Relaxed structures: I41/amd TiO2(101) on Ama2 Sr2SnS4(010)

4 cells of TiO2(101) on 1 of Sr2SnS4(010), with [010] along [001]; the film is strained by −2.4% and −3.9% in the plane and +3.4% along its normal. The learned potential PET-MAD placed the film on the substrate, for up to three pairs of terminations. DFT then relaxed up to 6 Å on each side of the interface, with the rest of the substrate held and the rest of the film rigid, and the same atoms of each slab alone.

The interface (96 O, 32 S, 8 Sn, 16 Sr and 48 Ti atoms), relaxed in r2SCAN+rVV10:
200
Lattice="7.2748 0 0 0 9.9942 0 0 0 56" pbc="T T F"
Sr 0.208 0.11 7.163
S 1.167 7.399 7.209
S 5.874 2.491 7.28
Sr 3.696 7.238 8.69
S 2.452 0.713 8.879
Sn 4.101 2.502 8.856
S 2.704 4.449 8.916
S 5.862 9.205 9.323
Sn 0.107 7.332 9.382
S 5.97 5.468 9.624
Sr 0.353 2.994 9.801
S 5.095 2.353 11.065
S 1.844 7.452 11.064
Sr 3.577 9.965 11.724
Sr 3.781 4.912 11.808
S 1.905 2.499 12.377
S 4.982 7.496 12.464
Sr 0.284 7.496 13.709
Sn 0.196 2.499 14.048
S 6.074 0.548 14.078
S 6.074 4.449 14.078
S 2.436 5.546 14.571
Sn 3.834 7.496 14.602
S 2.436 9.446 14.571
Sr 3.922 2.499 14.941
S 1.344 2.499 16.186
S 5.542 7.496 16.273
Sr 7.27 0 16.907
Sr 7.27 4.997 16.907
S 5.542 2.499 17.54
S 1.344 7.496 17.627
Sr 3.922 7.496 18.872
S 2.436 0.548 19.242
Sn 3.834 2.499 19.212
S 2.436 4.449 19.242
S 6.074 5.546 19.735
S 6.074 9.446 19.735
Sn 0.196 7.496 19.765
Sr 0.284 2.499 20.105
S 4.982 2.499 21.349
S 1.905 7.496 21.437
Sr 3.749 9.92 22.018
Sr 3.594 4.971 22.109
S 1.84 2.459 22.782
S 5.081 7.375 22.805
Sr 0.368 7.929 24.029
S 5.922 0.435 24.171
Sn 0.01 2.336 24.352
S 5.827 4.23 24.471
S 2.439 5.705 24.906
S 2.655 9.461 24.927
Sn 4.037 7.51 24.989
Sr 3.722 2.235 25.199
S 1.102 2.331 26.531
S 5.883 7.598 26.54
Sr 0.245 5.064 26.788
O 5.688 5.021 28.391
O 0.231 9.954 28.4
O 3.856 0.062 28.462
O 2.085 5.033 28.475
O 5.707 2.247 28.784
Ti 0.248 1.656 28.945
O 0.291 7.148 28.873
O 3.836 7.253 28.911
Ti 5.661 6.754 28.98
O 2.128 2.173 29.145
Ti 3.956 1.684 29.258
Ti 2.071 6.684 29.27
O 0.252 3.553 29.893
O 3.934 3.562 30.034
Ti 5.737 4.053 30.015
O 5.707 8.489 29.986
O 2.058 8.553 30.048
Ti 0.236 9.024 29.992
Ti 3.888 8.994 29.976
Ti 2.084 3.938 30.05
O 0.193 0.831 30.693
O 5.709 5.841 30.709
O 4.053 0.809 30.808
O 2.09 5.82 30.826
O 2.054 3.669 32.017
O 5.762 3.677 32.006
O 0.252 8.673 32.019
O 3.885 8.662 32.026
Ti 0.263 0.439 32.654
Ti 3.907 0.42 32.73
O 2.089 0.89 32.743
Ti 2.082 5.44 32.742
Ti 5.723 5.444 32.66
O 5.727 0.867 32.842
O 0.263 5.881 32.791
O 3.905 5.868 32.804
O 0.273 2.264 33.594
O 3.902 2.278 33.581
O 2.084 7.256 33.608
O 5.72 7.265 33.59
Ti 2.086 2.694 33.716
Ti 5.724 2.694 33.716
Ti 0.268 7.691 33.716
Ti 3.905 7.691 33.716
O 2.086 4.482 34.386
O 5.723 4.482 34.386
O 0.267 9.479 34.386
O 3.904 9.479 34.386
O 2.085 2.312 35.632
O 5.722 2.312 35.632
O 0.266 7.309 35.632
O 3.904 7.309 35.632
Ti 2.084 4.1 36.3
Ti 5.722 4.1 36.3
Ti 0.266 9.097 36.3
Ti 3.903 9.097 36.3
O 0.266 4.499 36.468
O 3.904 4.499 36.468
O 2.085 9.496 36.468
O 5.722 9.496 36.468
O 0.267 0.929 37.188
O 3.904 0.929 37.188
O 2.086 5.926 37.188
O 5.723 5.926 37.188
Ti 2.086 1.329 37.354
Ti 5.724 1.329 37.354
Ti 0.268 6.326 37.354
Ti 3.905 6.326 37.354
O 2.086 3.117 38.023
O 5.723 3.117 38.023
O 0.267 8.114 38.023
O 3.905 8.114 38.023
O 2.085 0.947 39.27
O 5.722 0.947 39.27
O 0.266 5.944 39.27
O 3.904 5.944 39.27
Ti 2.084 2.735 39.938
Ti 5.722 2.735 39.938
Ti 0.266 7.732 39.938
Ti 3.903 7.732 39.938
O 0.266 3.133 40.106
O 3.904 3.133 40.106
O 2.085 8.13 40.106
O 5.722 8.13 40.106
O 2.086 4.561 40.825
O 5.723 4.561 40.825
O 0.267 9.558 40.825
O 3.904 9.558 40.825
Ti 0.268 4.96 40.992
Ti 3.905 4.96 40.992
Ti 2.086 9.957 40.992
Ti 5.724 9.957 40.992
O 2.086 1.752 41.661
O 5.723 1.752 41.661
O 0.267 6.749 41.661
O 3.905 6.749 41.661
O 0.266 4.579 42.907
O 3.904 4.579 42.907
O 2.085 9.576 42.907
O 5.722 9.576 42.907
Ti 2.084 1.37 43.576
Ti 5.722 1.37 43.576
Ti 0.266 6.367 43.576
Ti 3.903 6.367 43.576
O 0.266 1.768 43.743
O 3.904 1.768 43.743
O 2.085 6.765 43.743
O 5.722 6.765 43.743
O 2.085 3.195 44.469
O 5.723 3.195 44.469
O 0.267 8.192 44.469
O 3.904 8.192 44.469
Ti 0.268 3.634 44.58
Ti 3.905 3.634 44.58
Ti 2.086 8.631 44.58
Ti 5.724 8.631 44.58
O 2.084 0.37 45.28
O 5.722 0.37 45.28
O 0.266 5.368 45.28
O 3.903 5.368 45.28
O 0.267 3.194 46.518
O 3.904 3.194 46.518
O 2.086 8.191 46.518
O 5.723 8.191 46.518
Ti 2.083 0.029 47.331
Ti 5.72 0.029 47.331
O 0.265 0.486 47.272
O 3.902 0.486 47.272
Ti 0.264 5.026 47.331
Ti 3.902 5.026 47.331
O 2.083 5.483 47.272
O 5.721 5.483 47.272
Ti 0.265 2.335 48.1
Ti 3.903 2.335 48.1
Ti 2.084 7.332 48.1
Ti 5.721 7.332 48.1
O 2.085 1.786 48.398
O 5.723 1.786 48.398
O 0.267 6.783 48.398
O 3.904 6.783 48.398
O 0.266 3.98 48.853
O 3.903 3.98 48.853
O 2.084 8.977 48.853
O 5.722 8.977 48.853

The strained slab of I41/amd TiO2(101) alone (96 O and 48 Ti atoms), relaxed in r2SCAN+rVV10:
144
Lattice="7.2748 0 0 0 9.9942 0 0 0 33.6" pbc="T T F"
O 0.263 0.066 6.587
O 3.9 0.066 6.587
O 2.081 5.063 6.587
O 5.719 5.063 6.587
O 2.081 2.255 7.06
O 5.719 2.255 7.059
O 0.263 7.252 7.06
O 3.9 7.252 7.059
Ti 0.263 1.698 7.338
Ti 3.9 1.698 7.338
Ti 2.082 6.695 7.338
Ti 5.719 6.695 7.338
Ti 2.081 4.013 8.114
Ti 5.719 4.013 8.114
Ti 0.263 9.01 8.114
Ti 3.9 9.01 8.113
O 0.263 3.566 8.168
O 3.9 3.566 8.168
O 2.081 8.563 8.168
O 5.719 8.563 8.168
O 0.262 0.848 8.923
O 3.9 0.848 8.923
O 2.082 5.845 8.923
O 5.718 5.845 8.923
O 2.082 3.667 10.169
O 5.719 3.667 10.169
O 0.263 8.664 10.169
O 3.9 8.664 10.169
Ti 0.263 0.409 10.867
Ti 3.9 0.408 10.867
O 2.081 0.866 10.945
O 5.719 0.866 10.945
Ti 2.082 5.406 10.868
Ti 5.719 5.406 10.868
O 0.263 5.863 10.945
O 3.9 5.863 10.945
O 0.263 2.252 11.759
O 3.9 2.252 11.759
O 2.081 7.25 11.76
O 5.719 7.25 11.76
Ti 2.082 2.677 11.869
Ti 5.719 2.677 11.869
Ti 0.263 7.674 11.869
Ti 3.901 7.674 11.869
O 2.081 4.465 12.539
O 5.719 4.465 12.539
O 0.263 9.463 12.539
O 3.9 9.463 12.539
O 2.08 2.295 13.785
O 5.718 2.295 13.785
O 0.262 7.292 13.785
O 3.899 7.292 13.785
Ti 2.08 4.083 14.453
Ti 5.717 4.083 14.453
Ti 0.261 9.081 14.453
Ti 3.899 9.081 14.453
O 0.262 4.482 14.621
O 3.899 4.482 14.621
O 2.08 9.479 14.621
O 5.718 9.479 14.621
O 0.262 0.912 15.34
O 3.9 0.912 15.34
O 2.081 5.91 15.34
O 5.718 5.91 15.34
Ti 2.082 1.312 15.507
Ti 5.719 1.312 15.507
Ti 0.263 6.309 15.507
Ti 3.901 6.309 15.507
O 2.081 3.1 16.176
O 5.719 3.1 16.176
O 0.263 8.097 16.176
O 3.9 8.097 16.176
O 2.08 0.93 17.422
O 5.718 0.93 17.422
O 0.262 5.927 17.422
O 3.899 5.927 17.422
Ti 2.08 2.718 18.091
Ti 5.717 2.718 18.091
Ti 0.261 7.715 18.091
Ti 3.899 7.715 18.091
O 0.262 3.117 18.259
O 3.899 3.117 18.259
O 2.08 8.114 18.259
O 5.718 8.114 18.259
O 2.081 4.544 18.978
O 5.718 4.544 18.978
O 0.262 9.541 18.978
O 3.9 9.541 18.978
Ti 0.263 4.944 19.145
Ti 3.901 4.944 19.145
Ti 2.082 9.941 19.145
Ti 5.719 9.941 19.145
O 2.081 1.735 19.814
O 5.719 1.735 19.814
O 0.263 6.732 19.814
O 3.9 6.732 19.814
O 0.262 4.562 21.06
O 3.899 4.562 21.06
O 2.08 9.559 21.06
O 5.718 9.559 21.06
Ti 2.08 1.353 21.729
Ti 5.717 1.353 21.729
Ti 0.261 6.35 21.729
Ti 3.899 6.35 21.729
O 0.262 1.751 21.896
O 3.899 1.751 21.896
O 2.08 6.749 21.896
O 5.718 6.749 21.896
O 2.081 3.178 22.622
O 5.718 3.178 22.622
O 0.262 8.175 22.622
O 3.9 8.175 22.622
Ti 0.263 3.617 22.733
Ti 3.901 3.617 22.733
Ti 2.082 8.614 22.733
Ti 5.719 8.614 22.733
O 2.08 0.354 23.433
O 5.717 0.354 23.433
O 0.261 5.351 23.433
O 3.898 5.351 23.433
O 0.263 3.177 24.671
O 3.9 3.177 24.671
O 2.081 8.174 24.671
O 5.718 8.174 24.671
O 0.26 0.469 25.425
O 3.898 0.469 25.425
O 2.079 5.466 25.425
O 5.716 5.466 25.425
Ti 2.078 0.013 25.484
Ti 5.716 0.013 25.484
Ti 0.26 5.01 25.484
Ti 3.897 5.01 25.484
Ti 0.261 2.318 26.253
Ti 3.898 2.318 26.253
Ti 2.079 7.315 26.253
Ti 5.717 7.315 26.253
O 2.081 1.769 26.551
O 5.718 1.769 26.551
O 0.262 6.766 26.551
O 3.899 6.766 26.551
O 0.261 3.963 27.006
O 3.899 3.963 27.006
O 2.08 8.96 27.006
O 5.717 8.96 27.006
